Relaxed structures from a DFT study of Ga on As's site at the As core of the 90° Shockley partial in GaAs (F-43m)

They can include metastable forms and reference structures, such as a clean host or a free molecule. Learned potentials proposed many of the starting structures, and made any amorphous part.

The defect in the dipole's cell (As287Ga289, charge -1, net moment 1 μB), relaxed in r2SCAN:
576
Lattice="19.6274 -19.6999 0.0151 21.968 19.6999 -0.0305 0 0 16.0337" pbc="T T T"
As 20.43 -16.827 0.01
Ga 22.721 -15.999 0.011
As 15.676 -13.539 0.009
As 22.622 -13.541 0.008
Ga 17.996 -12.715 0.011
As 10.982 -10.256 0.02
As 17.966 -10.253 0.008
Ga 20.286 -9.436 0.006
As 20.321 -6.976 0.006
As 27.191 -6.995 -0.001
Ga 22.638 -6.153 0.003
Ga 29.494 -6.203 0.018
Ga 8.597 -6.116 0.016
Ga 15.701 -6.139 0.001
As 29.547 -3.754 0.012
As 36.219 -3.776 -0.007
As 8.505 -3.658 0.017
As 22.76 -3.693 0.001
Ga 3.812 -2.866 0.014
Ga 18.188 -2.867 0.001
Ga 25.081 -2.863 -0.006
As 18.531 -0.422 0.001
Ga 1.112 0.414 0.021
As 35.432 2.808 -0.003
As 21.143 2.871 -0.003
As 14.361 3.004 -0.008
Ga 23.476 3.704 -0.005
Ga 37.737 3.698 -0.015
Ga 16.642 3.756 0.001
As 30.604 6.101 0.025
As 16.711 6.191 0.006
As 23.585 6.161 -0.002
Ga 19.005 6.995 -0.002
Ga 25.917 6.972 0.002
Ga 32.941 6.951 0
As 12.133 9.419 -0.013
As 19.024 9.441 0.002
As 25.95 9.435 -0.002
Ga 14.428 10.221 0.025
Ga 21.321 10.267 -0.006
Ga 28.275 10.26 0.009
As 21.281 12.721 -0.01
As 28.248 12.725 -0.007
Ga 16.684 13.487 -0.008
Ga 23.584 13.544 -0.013
As 23.476 15.999 -0.022
Ga 18.846 16.805 -0.023
As 3.455 -0.415 0.078
Ga 7.911 0.399 0.058
Ga 30.609 3.607 0.067
As 14.399 12.662 0.065
Ga 31.827 -2.945 0.152
Ga 13.887 0.621 0.27
Ga 32.484 -0.587 0.815
Ga 11.644 0.612 1.304
As 34.781 -0.56 1.806
Ga 12.178 -6.05 1.943
As 12.241 -3.567 1.853
Ga 24.326 0.421 1.934
As 10.97 2.934 1.897
Ga 8.705 7.017 1.946
As 16.976 -16.822 2.009
Ga 19.279 -15.991 2.015
As 19.168 -13.537 2.012
As 26.047 -13.503 1.989
Ga 14.466 -12.752 2.014
Ga 21.472 -12.718 2.01
As 14.465 -10.266 2.008
As 21.436 -10.263 2.008
As 28.308 -10.251 1.989
Ga 30.618 -9.492 2.002
Ga 9.819 -9.392 2.028
Ga 16.798 -9.435 2.014
Ga 23.737 -9.435 2.008
As 30.608 -7.062 2.008
As 16.838 -6.966 2.019
As 23.762 -6.984 2.006
As 9.829 -6.898 2.015
Ga 19.174 -6.153 2.012
Ga 26.066 -6.176 2.002
As 5.028 -3.669 2.026
As 19.302 -3.692 2.017
As 26.154 -3.724 2
Ga 35.126 -2.96 2.019
Ga 21.639 -2.859 2.002
Ga 28.452 -2.921 2.009
Ga 14.683 -2.808 1.979
As 28.757 -0.475 1.986
As 21.968 -0.411 1.986
Ga 17.498 0.413 2.032
Ga 39.277 0.422 1.973
As 4.24 2.872 1.999
As 17.717 2.871 2.004
As 24.64 2.869 1.988
Ga 34.134 3.546 2.005
Ga 20.021 3.7 2.004
Ga 27.019 3.659 1.996
Ga 6.493 3.755 1.961
Ga 13.213 3.823 1.969
As 27.093 6.133 1.999
As 34.102 6.06 1.993
As 13.27 6.243 2.001
As 20.129 6.155 2.002
Ga 29.443 6.937 2.036
Ga 15.574 6.992 2.009
Ga 22.439 6.987 2.002
As 15.58 9.429 2.023
As 22.474 9.445 2
As 29.465 9.429 2.012
Ga 17.871 10.249 2.006
Ga 24.789 10.271 2
As 17.83 12.694 2.003
As 24.763 12.732 1.995
Ga 20.115 13.53 1.995
Ga 27.081 13.569 2
As 20.004 15.981 1.983
Ga 22.284 16.817 1.98
As 21.968 19.273 1.985
Ga 32.884 -6.238 2.097
Ga 7.347 -2.792 2.063
As 15.209 -0.397 2.06
Ga 4.653 0.424 2.065
As 31.709 2.717 2.106
As 32.847 -3.793 2.205
As 7.037 -0.338 2.203
Ga 31.051 0.256 2.508
As 11.755 -0.36 3.633
Ga 11.19 -2.75 3.913
As 38.123 -0.424 3.947
Ga 27.617 0.398 3.928
Ga 35.752 0.399 3.861
Ga 9.859 3.805 3.926
As 9.847 6.237 3.942
As 20.438 -16.825 4.018
Ga 22.729 -15.996 4.021
As 15.678 -13.544 4.014
As 22.618 -13.545 4.014
Ga 17.997 -12.72 4.014
Ga 24.909 -12.722 4.008
As 10.982 -10.266 4.024
As 17.97 -10.26 4.013
As 24.864 -10.275 4.008
Ga 27.159 -9.474 3.998
Ga 13.303 -9.39 4.004
Ga 20.287 -9.442 4.012
As 20.322 -6.985 4.011
As 27.156 -7.043 4.006
As 13.323 -6.899 3.983
Ga 29.463 -6.318 4.011
Ga 22.635 -6.156 4.008
Ga 15.678 -6.109 4.021
Ga 8.675 -6.003 4.026
As 29.449 -3.906 4
As 36.241 -3.766 4.029
As 22.75 -3.701 4.006
As 15.775 -3.642 4.03
As 8.701 -3.494 4.03
Ga 3.787 -2.877 4.018
Ga 25.064 -2.88 4.001
Ga 18.157 -2.848 4.018
As 3.451 -0.422 4.018
As 25.319 -0.427 3.988
Ga 1.133 0.419 3.996
Ga 14.053 0.399 4.047
Ga 20.868 0.42 4.023
As 28.152 2.819 4.027
As 35.423 2.846 3.992
As 14.286 2.873 3.957
As 21.155 2.872 4.004
As 7.575 2.999 3.99
Ga 16.581 3.687 4.002
Ga 23.49 3.7 3.995
Ga 37.748 3.696 3.977
As 16.681 6.143 4.01
As 23.598 6.162 4
Ga 32.942 6.937 4
Ga 12.137 7.024 4.002
Ga 18.982 6.965 4.005
Ga 25.931 6.984 3.999
As 19.011 9.416 4.005
As 12.129 9.452 4.008
As 25.972 9.455 3.999
Ga 14.434 10.217 4.028
Ga 21.31 10.252 4.003
Ga 28.303 10.299 4.007
As 21.273 12.707 3.998
As 28.308 12.785 3.998
Ga 16.691 13.492 4.018
Ga 23.574 13.533 3.996
As 23.459 15.987 3.987
Ga 18.856 16.822 3.987
As 18.519 -0.405 4.076
Ga 30.587 3.581 4.1
As 30.601 6.083 4.063
As 14.415 12.65 4.06
Ga 31.657 -3.014 4.231
Ga 8.074 0.61 4.288
As 31.092 -0.634 4.835
Ga 10.312 0.602 5.328
As 28.793 -0.626 5.808
As 34.787 -0.474 5.911
Ga 39.282 0.419 5.94
As 10.943 2.926 5.907
As 16.962 -16.826 6.017
Ga 19.271 -15.998 6.021
As 19.161 -13.541 6.022
As 26.045 -13.503 6.026
Ga 14.507 -12.705 6.017
Ga 21.468 -12.725 6.021
As 21.429 -10.269 6.019
As 28.309 -10.257 6.002
As 14.483 -10.236 6.005
Ga 30.609 -9.475 6.029
Ga 9.819 -9.396 6.027
Ga 16.814 -9.425 6.015
Ga 23.73 -9.446 6.011
As 16.851 -6.965 6.011
As 23.749 -6.997 6.014
As 30.603 -7.047 6.035
As 9.828 -6.903 6.027
Ga 19.183 -6.153 6.014
Ga 26.053 -6.207 6.012
Ga 12.174 -6.053 6.007
As 26.112 -3.765 6.015
As 5.003 -3.699 6.014
As 19.31 -3.697 6.011
As 12.228 -3.565 6.005
Ga 28.408 -3.033 5.992
Ga 21.645 -2.865 6.012
Ga 35.082 -2.935 6.011
Ga 7.309 -2.811 6.014
As 21.971 -0.418 6.024
Ga 24.286 0.437 6.008
As 4.235 2.877 6.014
As 17.695 2.867 6.011
As 24.619 2.881 6.01
Ga 13.233 3.718 5.97
Ga 20.014 3.688 6.004
Ga 26.981 3.694 5.999
Ga 34.245 3.682 6.028
Ga 6.498 3.757 6.019
As 20.124 6.147 6.008
As 34.155 6.148 6.007
As 13.258 6.168 5.99
As 27.079 6.157 6.012
Ga 8.709 7.005 5.964
Ga 15.554 6.969 6.013
Ga 22.436 6.975 6.003
Ga 29.426 6.964 6.038
As 15.572 9.413 6.03
As 22.47 9.434 6.005
As 29.459 9.446 6.018
Ga 17.87 10.225 6.01
Ga 24.786 10.256 6.003
As 17.841 12.668 6.008
As 24.753 12.715 5.998
Ga 20.119 13.53 6.002
Ga 27.068 13.547 5.995
As 20.014 15.985 5.991
Ga 22.294 16.824 5.993
As 22 19.285 5.977
Ga 32.899 -6.277 6.083
Ga 14.638 -2.78 6.057
As 6.756 -0.401 6.094
Ga 4.476 0.414 6.055
Ga 17.322 0.422 6.072
As 31.916 2.82 6.139
As 32.866 -3.847 6.154
As 14.928 -0.329 6.198
Ga 32.556 0.436 6.461
As 10.202 -0.386 7.636
Ga 10.816 -2.774 7.912
Ga 27.867 0.415 7.914
Ga 35.928 0.379 7.877
Ga 9.873 3.773 7.926
As 20.434 -16.826 8.028
Ga 22.723 -15.997 8.028
As 15.678 -13.535 8.026
As 22.624 -13.539 8.025
Ga 17.999 -12.713 8.028
Ga 24.906 -12.678 8.017
As 10.98 -10.255 8.036
As 17.967 -10.251 8.025
As 24.878 -10.235 8.017
Ga 13.313 -9.418 8.014
Ga 20.286 -9.435 8.023
Ga 27.182 -9.435 8.006
As 20.32 -6.976 8.024
As 27.201 -6.989 8.016
As 13.353 -6.943 7.99
Ga 22.637 -6.153 8.021
Ga 29.507 -6.196 8.034
Ga 8.597 -6.116 8.033
Ga 15.7 -6.139 8.018
As 36.228 -3.791 8.001
As 8.506 -3.659 8.033
As 15.827 -3.683 8.013
As 22.755 -3.694 8.021
As 29.563 -3.742 8.028
Ga 3.815 -2.867 8.033
Ga 18.185 -2.867 8.02
Ga 25.074 -2.864 8.014
As 18.526 -0.422 8.021
As 25.479 -0.421 7.952
As 38.233 -0.437 7.966
Ga 1.124 0.416 8.043
Ga 20.845 0.423 8.007
As 35.446 2.82 8.018
As 7.631 2.88 7.999
As 21.14 2.872 8.014
As 28.181 2.854 7.985
As 14.36 3.003 8.008
Ga 23.473 3.707 8.011
Ga 37.756 3.705 8.005
Ga 16.642 3.756 8.015
As 30.601 6.102 8.04
As 9.841 6.207 7.962
As 16.711 6.191 8.018
As 23.583 6.162 8.014
Ga 12.139 6.984 7.992
Ga 19.006 6.993 8.014
Ga 25.914 6.974 8.017
Ga 32.94 6.952 8.013
As 12.133 9.414 8.002
As 19.025 9.438 8.017
As 25.949 9.436 8.013
Ga 14.429 10.212 8.038
Ga 21.323 10.264 8.01
Ga 28.274 10.261 8.021
As 21.284 12.718 8.006
As 28.248 12.726 8.008
Ga 16.689 13.469 8.004
Ga 23.587 13.542 8.004
As 23.48 15.996 7.997
Ga 18.851 16.799 7.995
As 3.463 -0.415 8.098
Ga 7.913 0.399 8.074
Ga 30.592 3.612 8.089
As 14.404 12.649 8.076
Ga 31.878 -3.009 8.218
Ga 13.888 0.621 8.287
As 32.441 -0.623 8.741
Ga 11.644 0.611 9.32
As 34.732 -0.616 9.766
As 12.24 -3.566 9.87
As 10.97 2.933 9.913
As 16.983 -16.82 10.029
Ga 19.286 -15.988 10.033
As 19.169 -13.534 10.029
As 26.046 -13.505 10.006
Ga 14.469 -12.749 10.032
Ga 21.474 -12.716 10.027
As 14.465 -10.264 10.026
As 21.438 -10.26 10.024
As 28.306 -10.257 10.006
Ga 30.615 -9.505 10.017
Ga 9.818 -9.39 10.044
Ga 16.798 -9.435 10.031
Ga 23.74 -9.433 10.024
As 30.606 -7.08 10.023
As 16.837 -6.965 10.036
As 23.767 -6.981 10.023
As 9.829 -6.897 10.032
Ga 19.173 -6.153 10.03
Ga 26.072 -6.172 10.017
Ga 12.178 -6.049 9.96
As 5.03 -3.671 10.044
As 19.299 -3.692 10.036
As 26.164 -3.717 10.015
Ga 35.108 -3.036 10.024
Ga 21.635 -2.858 10.022
Ga 28.47 -2.93 10.029
Ga 14.682 -2.807 9.997
As 28.783 -0.474 9.967
As 21.961 -0.409 10.008
Ga 24.314 0.427 9.96
Ga 39.279 0.426 9.987
As 4.24 2.871 10.017
As 17.715 2.873 10.021
As 24.634 2.873 10.005
Ga 34.153 3.562 10.024
Ga 20.02 3.701 10.022
Ga 27.011 3.668 10.015
Ga 6.493 3.754 9.978
Ga 13.213 3.822 9.986
As 27.088 6.14 10.016
As 34.1 6.068 10.01
As 13.271 6.241 10.018
As 20.128 6.156 10.02
Ga 29.436 6.948 10.048
Ga 8.704 7.012 9.963
Ga 15.575 6.987 10.025
Ga 22.438 6.987 10.02
As 15.582 9.422 10.037
As 22.474 9.444 10.017
As 29.463 9.435 10.026
Ga 17.872 10.243 10.022
Ga 24.789 10.27 10.017
As 17.833 12.689 10.02
As 24.764 12.73 10.012
Ga 20.118 13.524 10.011
Ga 27.082 13.568 10.017
As 20.008 15.976 10
Ga 22.287 16.815 9.997
As 21.968 19.272 10
Ga 32.891 -6.296 10.124
Ga 7.349 -2.792 10.081
As 15.208 -0.397 10.079
Ga 4.66 0.424 10.083
Ga 17.496 0.415 10.051
As 31.703 2.772 10.144
As 32.854 -3.869 10.243
As 7.042 -0.338 10.22
Ga 31.034 0.39 10.468
As 11.754 -0.359 11.65
Ga 11.19 -2.749 11.93
As 38.092 -0.431 11.931
Ga 27.654 0.4 11.932
Ga 35.702 0.4 11.916
Ga 9.859 3.802 11.943
As 20.441 -16.825 12.035
Ga 22.731 -15.996 12.038
As 15.674 -13.548 12.031
As 22.618 -13.545 12.031
Ga 17.995 -12.722 12.031
Ga 24.909 -12.721 12.025
As 10.982 -10.263 12.041
As 17.969 -10.261 12.03
As 24.864 -10.275 12.025
Ga 27.159 -9.475 12.014
Ga 13.304 -9.389 12.022
Ga 20.287 -9.442 12.028
As 20.324 -6.984 12.028
As 27.157 -7.043 12.022
As 13.322 -6.898 12
Ga 29.467 -6.327 12.025
Ga 22.637 -6.153 12.024
Ga 15.678 -6.109 12.038
Ga 8.675 -6.003 12.044
As 29.463 -3.914 12.015
As 36.236 -3.768 12.05
As 22.756 -3.698 12.02
As 15.775 -3.642 12.048
As 8.701 -3.494 12.048
Ga 3.788 -2.878 12.035
Ga 25.071 -2.874 12.015
Ga 18.156 -2.847 12.037
As 3.454 -0.423 12.032
As 25.347 -0.421 11.994
Ga 1.137 0.42 12.008
Ga 20.866 0.422 12.045
As 28.151 2.829 12.038
As 35.413 2.846 12.012
As 14.285 2.873 11.975
As 21.154 2.873 12.022
As 7.575 2.998 12.007
Ga 16.58 3.688 12.02
Ga 23.488 3.702 12.015
Ga 37.747 3.691 11.995
As 16.681 6.143 12.029
As 9.847 6.234 11.959
As 23.597 6.164 12.018
Ga 32.941 6.941 12.024
Ga 12.137 7.02 12.02
Ga 18.981 6.965 12.023
Ga 25.93 6.986 12.02
As 12.129 9.446 12.025
As 19.011 9.417 12.024
As 25.972 9.456 12.017
Ga 21.309 10.251 12.021
Ga 28.303 10.3 12.025
As 21.273 12.706 12.016
As 28.308 12.785 12.015
Ga 16.69 13.487 12.032
Ga 23.574 13.531 12.013
As 23.46 15.985 12.003
Ga 18.852 16.817 11.997
As 18.517 -0.404 12.095
Ga 14.052 0.399 12.065
Ga 30.575 3.622 12.143
As 30.593 6.108 12.077
Ga 14.44 10.196 12.05
As 14.424 12.623 12.086
Ga 31.673 -3.027 12.246
Ga 8.075 0.609 12.307
As 31.186 -0.621 12.773
Ga 10.312 0.602 13.346
As 28.871 -0.623 13.782
As 34.771 -0.481 13.948
Ga 39.269 0.417 13.941
As 10.943 2.926 13.925
As 16.958 -16.828 14.032
Ga 19.268 -16 14.037
As 19.16 -13.543 14.039
As 26.044 -13.504 14.043
Ga 14.501 -12.711 14.036
Ga 21.467 -12.725 14.037
As 21.429 -10.268 14.035
As 28.307 -10.259 14.019
As 14.482 -10.239 14.022
Ga 30.609 -9.479 14.045
Ga 9.819 -9.396 14.046
Ga 16.812 -9.427 14.032
Ga 23.73 -9.443 14.027
As 16.851 -6.966 14.027
As 23.752 -6.994 14.03
As 9.829 -6.903 14.045
Ga 19.184 -6.153 14.031
Ga 26.056 -6.2 14.027
Ga 12.174 -6.053 14.024
As 26.123 -3.754 14.025
As 5.003 -3.7 14.032
As 19.313 -3.697 14.026
As 12.228 -3.564 14.022
Ga 28.426 -3.026 14.003
Ga 21.649 -2.864 14.027
Ga 35.074 -2.927 14.033
Ga 7.308 -2.812 14.031
As 21.985 -0.418 14.037
Ga 24.307 0.434 14.021
As 4.235 2.877 14.031
As 17.695 2.868 14.03
As 24.622 2.88 14.026
Ga 13.233 3.718 13.989
Ga 20.014 3.689 14.023
Ga 26.984 3.69 14.022
Ga 6.498 3.756 14.036
As 20.124 6.149 14.026
As 34.149 6.14 14.026
As 13.258 6.168 14.009
As 27.081 6.155 14.03
Ga 8.708 7.003 13.98
Ga 15.555 6.966 14.035
Ga 22.437 6.976 14.022
As 22.47 9.434 14.023
As 29.458 9.45 14.037
Ga 17.868 10.23 14.029
Ga 24.786 10.256 14.022
As 17.836 12.674 14.029
As 24.753 12.715 14.016
Ga 20.116 13.531 14.018
Ga 27.068 13.546 14.013
As 20.008 15.986 14.006
Ga 22.29 16.825 14.006
As 21.993 19.285 13.977
As 30.601 -7.049 14.054
Ga 32.898 -6.287 14.097
Ga 14.638 -2.779 14.075
As 6.755 -0.401 14.112
Ga 4.474 0.413 14.071
Ga 17.32 0.422 14.091
As 31.885 2.805 14.133
Ga 34.212 3.667 14.052
Ga 29.426 6.97 14.063
As 15.573 9.409 14.055
As 32.86 -3.859 14.174
As 14.928 -0.329 14.216
Ga 32.513 0.394 14.574
As 10.201 -0.386 15.655
Ga 10.816 -2.775 15.93
Ga 27.916 0.408 15.929
Ga 35.941 0.359 15.923
Ga 9.874 3.774 15.944
Ga 24.903 -12.681 16.034
As 24.874 -10.239 16.034
Ga 13.313 -9.418 16.031
Ga 27.178 -9.439 16.022
As 13.354 -6.943 16.007
As 15.829 -3.683 16.029
As 25.51 -0.423 15.959
As 38.25 -0.434 15.97
Ga 20.852 0.422 16.019
As 7.631 2.881 16.017
As 28.195 2.851 15.999
As 9.841 6.209 15.98
Ga 12.139 6.987 16.01
